Relaxed surfaces of Ni3Cu (I4/mmm)

Miller indices refer to the conventional cell with roughly a = 3.5 Å, c = 6.9 Å. A slab's termination, or an adsorbate's site, needn't be the most stable one. Unless it was free, the lattice is the bulk crystal's, which may come from another functional.

A (112) slab with H added as an adsorbate (Cu10HNi30, net moment 20.1 μB), relaxed in r2SCAN with the first 24 atoms held:
41
Lattice="4.2757 4.9595 0 -4.2757 4.9595 0 0 0 22.2205" pbc="T T F"
Cu -0.004 2.48 5.764
Cu -0.004 7.439 5.764
Ni -2.144 3.725 5.857
Ni 2.132 3.725 5.857
Ni -4.274 4.959 5.872
Ni 0.002 4.959 5.872
Ni -2.144 6.194 5.857
Ni 2.132 6.194 5.857
Ni 0.701 1.248 7.831
Ni -1.423 2.48 7.831
Ni 0.701 3.711 7.831
Ni 0.701 6.208 7.831
Ni -1.423 7.439 7.831
Ni 0.701 8.671 7.831
Cu -1.437 4.959 7.861
Cu 2.839 4.959 7.861
Ni -0.738 1.245 9.86
Cu 1.399 2.48 9.86
Ni -0.738 3.714 9.86
Ni -2.876 4.959 9.86
Ni 1.399 4.959 9.86
Ni -0.738 6.204 9.86
Cu 1.399 7.439 9.86
Ni -0.738 8.674 9.86
Ni -0.051 2.478 11.891
Ni -2.175 3.71 11.885
Ni 2.101 3.71 11.886
Cu -0.044 4.959 11.861
Cu 4.241 4.959 11.861
Ni -2.175 6.209 11.885
Ni 2.101 6.209 11.886
Ni -0.051 7.441 11.891
Ni 2.792 4.959 13.843
Ni 0.674 1.243 13.88
Cu -1.459 2.472 13.944
Ni 0.678 3.725 13.853
Ni -1.442 4.959 13.874
Ni 0.677 6.194 13.853
Cu -1.459 7.447 13.944
Ni 0.674 8.676 13.88
H -2.884 4.959 14.77

A (112) slab with H added as an adsorbate (Cu10HNi30, net moment 20.1 μB), relaxed in r2SCAN with the first 24 atoms held:
41
Lattice="4.2757 4.9595 0 -4.2757 4.9595 0 0 0 22.2205" pbc="T T F"
Cu -0.004 2.48 5.764
Cu -0.004 7.439 5.764
Ni -2.144 3.725 5.857
Ni 2.132 3.725 5.857
Ni -4.274 4.959 5.872
Ni 0.002 4.959 5.872
Ni -2.144 6.194 5.857
Ni 2.132 6.194 5.857
Ni 0.701 1.248 7.831
Ni -1.423 2.48 7.831
Ni 0.701 3.711 7.831
Ni 0.701 6.208 7.831
Ni -1.423 7.439 7.831
Ni 0.701 8.671 7.831
Cu -1.437 4.959 7.861
Cu 2.839 4.959 7.861
Ni -0.738 1.245 9.86
Cu 1.399 2.48 9.86
Ni -0.738 3.714 9.86
Ni -2.876 4.959 9.86
Ni 1.399 4.959 9.86
Ni -0.738 6.204 9.86
Cu 1.399 7.439 9.86
Ni -0.738 8.674 9.86
Ni -0.056 2.479 11.888
Ni -2.179 3.713 11.888
Ni 2.093 3.709 11.889
Cu -0.04 4.959 11.858
Cu 4.231 4.959 11.855
Ni -2.179 6.206 11.888
Ni 2.093 6.21 11.889
Ni -0.056 7.44 11.888
Ni 0.671 1.238 13.85
Cu -1.482 2.468 13.946
Ni 0.659 3.723 13.886
Ni -1.483 4.959 13.873
Ni 2.816 4.959 13.854
Ni 0.659 6.196 13.886
Cu -1.482 7.451 13.946
Ni 0.671 8.681 13.85
H -0.046 4.959 14.798

A (112) slab with H added as an adsorbate (Cu10HNi30, net moment 20.3 μB), relaxed in r2SCAN with the first 24 atoms held:
41
Lattice="4.2757 4.9595 0 -4.2757 4.9595 0 0 0 22.2205" pbc="T T F"
Cu -0.004 2.48 5.764
Cu -0.004 7.439 5.764
Ni -2.144 3.725 5.857
Ni 2.132 3.725 5.857
Ni -4.274 4.959 5.872
Ni 0.002 4.959 5.872
Ni -2.144 6.194 5.857
Ni 2.132 6.194 5.857
Ni 0.701 1.248 7.831
Ni -1.423 2.48 7.831
Ni 0.701 3.711 7.831
Ni 0.701 6.208 7.831
Ni -1.423 7.439 7.831
Ni 0.701 8.671 7.831
Cu -1.437 4.959 7.861
Cu 2.839 4.959 7.861
Ni -0.738 1.245 9.86
Cu 1.399 2.48 9.86
Ni -0.738 3.714 9.86
Ni -2.876 4.959 9.86
Ni 1.399 4.959 9.86
Ni -0.738 6.204 9.86
Cu 1.399 7.439 9.86
Ni -0.738 8.674 9.86
Ni -0.052 2.483 11.889
Ni -2.177 3.706 11.899
Ni 2.1 3.718 11.89
Cu -0.045 4.961 11.853
Cu 4.237 4.963 11.858
Ni -2.187 6.213 11.892
Ni 2.095 6.207 11.889
Ni -0.059 7.442 11.888
Ni -1.474 4.956 13.845
Ni 0.668 1.235 13.889
Ni 0.674 3.743 13.852
Ni 2.797 4.957 13.867
Ni 0.648 6.2 13.853
Cu -1.482 7.438 13.946
Ni 0.667 8.677 13.854
Cu -1.478 2.489 13.99
H -0.706 1.133 14.822

A (112) slab with CH3 added as an adsorbate (CCu10H3Ni30, net moment 20.1 μB), relaxed in r2SCAN with the first 24 atoms held:
44
Lattice="4.2757 4.9595 0 -4.2757 4.9595 0 0 0 22.2205" pbc="T T F"
Cu -0.004 2.48 5.764
Cu -0.004 7.439 5.764
Ni -2.144 3.725 5.857
Ni 2.132 3.725 5.857
Ni -4.274 4.959 5.872
Ni 0.002 4.959 5.872
Ni -2.144 6.194 5.857
Ni 2.132 6.194 5.857
Ni 0.701 1.248 7.831
Ni -1.423 2.48 7.831
Ni 0.701 3.711 7.831
Ni 0.701 6.208 7.831
Ni -1.423 7.439 7.831
Ni 0.701 8.671 7.831
Cu -1.437 4.959 7.861
Cu 2.839 4.959 7.861
Ni -0.738 1.245 9.86
Cu 1.399 2.48 9.86
Ni -0.738 3.714 9.86
Ni -2.876 4.959 9.86
Ni 1.399 4.959 9.86
Ni -0.738 6.204 9.86
Cu 1.399 7.439 9.86
Ni -0.738 8.674 9.86
Ni -0.04 2.47 11.895
Ni -2.172 3.712 11.886
Ni 2.102 3.711 11.876
Cu -0.052 4.959 11.866
Cu 4.248 4.959 11.875
Ni -2.172 6.207 11.886
Ni 2.102 6.208 11.876
Ni -0.04 7.449 11.895
Ni 0.679 3.728 13.85
Ni 2.768 4.959 13.831
Ni 0.679 6.191 13.85
Ni 0.684 1.245 13.911
Cu -1.451 2.456 13.919
Ni -1.456 4.959 13.897
Cu -1.451 7.462 13.919
Ni 0.684 8.674 13.911
C -2.882 4.959 15.431
H -3.414 4.072 15.841
H -3.414 5.847 15.841
H -1.883 4.959 15.909

A (112) slab with CH3 added as an adsorbate (CCu10H3Ni30, net moment 20.2 μB), relaxed in r2SCAN with the first 24 atoms held:
44
Lattice="4.2757 4.9595 0 -4.2757 4.9595 0 0 0 22.2205" pbc="T T F"
Cu -0.004 2.48 5.764
Cu -0.004 7.439 5.764
Ni -2.144 3.725 5.857
Ni 2.132 3.725 5.857
Ni -4.274 4.959 5.872
Ni 0.002 4.959 5.872
Ni -2.144 6.194 5.857
Ni 2.132 6.194 5.857
Ni 0.701 1.248 7.831
Ni -1.423 2.48 7.831
Ni 0.701 3.711 7.831
Ni 0.701 6.208 7.831
Ni -1.423 7.439 7.831
Ni 0.701 8.671 7.831
Cu -1.437 4.959 7.861
Cu 2.839 4.959 7.861
Ni -0.738 1.245 9.86
Cu 1.399 2.48 9.86
Ni -0.738 3.714 9.86
Ni -2.876 4.959 9.86
Ni 1.399 4.959 9.86
Ni -0.738 6.204 9.86
Cu 1.399 7.439 9.86
Ni -0.738 8.674 9.86
Cu 4.231 4.96 11.842
Ni -0.044 2.482 11.888
Ni -2.178 3.72 11.885
Ni 2.089 3.709 11.887
Cu -0.042 4.96 11.879
Ni -2.178 6.199 11.885
Ni 2.089 6.211 11.887
Ni -0.044 7.438 11.888
Ni 0.669 1.231 13.84
Ni 2.832 4.96 13.831
Ni 0.669 8.689 13.84
Cu -1.486 2.46 13.916
Ni 0.659 3.731 13.923
Ni -1.475 4.96 13.911
Ni 0.659 6.19 13.922
Cu -1.487 7.46 13.916
C -0.057 4.961 15.469
H 0.455 4.076 15.898
H -1.077 4.961 15.903
H 0.455 5.846 15.899

A (112) slab with CH3 added as an adsorbate (CCu10H3Ni30, net moment 20.3 μB), relaxed in r2SCAN with the first 24 atoms held:
44
Lattice="4.2757 4.9595 0 -4.2757 4.9595 0 0 0 22.2205" pbc="T T F"
Cu -0.004 2.48 5.764
Cu -0.004 7.439 5.764
Ni -2.144 3.725 5.857
Ni 2.132 3.725 5.857
Ni -4.274 4.959 5.872
Ni 0.002 4.959 5.872
Ni -2.144 6.194 5.857
Ni 2.132 6.194 5.857
Ni 0.701 1.248 7.831
Ni -1.423 2.48 7.831
Ni 0.701 3.711 7.831
Ni 0.701 6.208 7.831
Ni -1.423 7.439 7.831
Ni 0.701 8.671 7.831
Cu -1.437 4.959 7.861
Cu 2.839 4.959 7.861
Ni -0.738 1.245 9.86
Cu 1.399 2.48 9.86
Ni -0.738 3.714 9.86
Ni -2.876 4.959 9.86
Ni 1.399 4.959 9.86
Ni -0.738 6.204 9.86
Cu 1.399 7.439 9.86
Ni -0.738 8.674 9.86
Cu 4.228 4.963 11.842
Ni -0.064 2.483 11.876
Ni -2.175 3.728 11.895
Ni 2.1 3.704 11.895
Cu -0.045 4.969 11.873
Ni -2.182 6.207 11.892
Ni 2.076 6.213 11.9
Ni -0.052 7.442 11.891
Ni 0.629 1.242 13.837
Ni 0.674 3.694 13.831
Ni 2.805 4.957 13.836
Ni 0.673 8.718 13.836
Cu -1.486 2.478 13.936
Ni -1.482 4.958 13.91
Ni 0.665 6.194 13.925
Cu -1.474 7.446 13.983
C -0.679 6.066 15.517
H -1.186 5.146 15.877
H 0.357 5.999 15.907
H -1.154 6.902 16.049
